Relaxed surfaces of CdBe3Te4 (I-42m)

Miller indices refer to the conventional cell with roughly a = 5.8 Å, c = 11.7 Å. A slab's termination, or an adsorbate's site, needn't be the most stable one. Unless it was free, the lattice is the bulk crystal's, which may come from another functional.

A (102) slab (15 Be, 5 Cd and 20 Te atoms), relaxed in r2SCAN+rVV10:
40
Lattice="5.8761 0 0 0 16.526 0 0 0 23.0006" pbc="T T F"
Te 1.857 8.245 6.987
Te 1.212 4.37 7.218
Te 1.378 16.151 7.222
Te 1.448 12.228 7.448
Cd 2.574 2.043 7.692
Be 2.633 6.174 7.865
Be 2.673 10.262 7.922
Be 2.621 14.249 7.956
Cd 0.21 8.194 9.258
Te 4.623 14.355 9.255
Be 0.112 16.412 9.306
Be 0.1 4.048 9.388
Te 4.654 1.955 9.487
Te 4.397 5.967 9.475
Be 0.062 12.277 9.474
Te 4.371 10.385 9.552
Te 1.68 4.04 11.328
Te 1.393 0.072 11.415
Be 3.034 1.965 11.384
Be 3.035 6.079 11.5
Cd 2.998 14.342 11.5
Be 3.034 10.194 11.617
Te 1.393 12.087 11.585
Te 1.68 8.119 11.672
Te 4.371 1.774 13.449
Te 4.397 6.192 13.525
Te 4.654 10.204 13.514
Be 0.062 16.408 13.527
Be 0.1 8.111 13.613
Cd 0.21 3.965 13.743
Be 0.112 12.273 13.694
Te 4.623 14.33 13.746
Be 2.621 14.436 15.044
Be 2.673 1.897 15.078
Be 2.633 5.985 15.135
Cd 2.574 10.116 15.309
Te 1.448 16.457 15.552
Te 1.212 7.789 15.783
Te 1.378 12.534 15.779
Te 1.857 3.914 16.014

A (110) slab (9 Be, 3 Cd and 12 Te atoms), relaxed in r2SCAN+rVV10 with the first 8 atoms held:
24
Lattice="7.1424 0 0 -2.3081 6.7591 0 0 0 24.9679" pbc="T T F"
Te 3.689 2.47 11.345
Be 3.571 0 11.545
Be -1.154 3.38 11.545
Te -1.036 5.849 11.746
Be 0 0 13.623
Te -0.18 2.437 13.623
Cd 2.417 3.38 13.623
Te 2.47 6.142 13.623
Te -0.976 5.806 6.968
Te 3.588 2.542 7.375
Be 3.254 0.176 7.887
Be 5.72 3.623 7.887
Cd -2.202 6.684 9.326
Be 2.439 3.364 9.398
Te 0.073 2.708 9.518
Te 2.295 5.815 9.518
Te -1.009 5.83 15.478
Be -1.138 3.367 15.732
Be 1.28 6.748 15.732
Te 3.686 2.472 15.948
Be 2.077 3.623 17.254
Cd 6.848 0.21 17.371
Te -0.056 2.866 17.872
Te 2.104 5.886 17.872
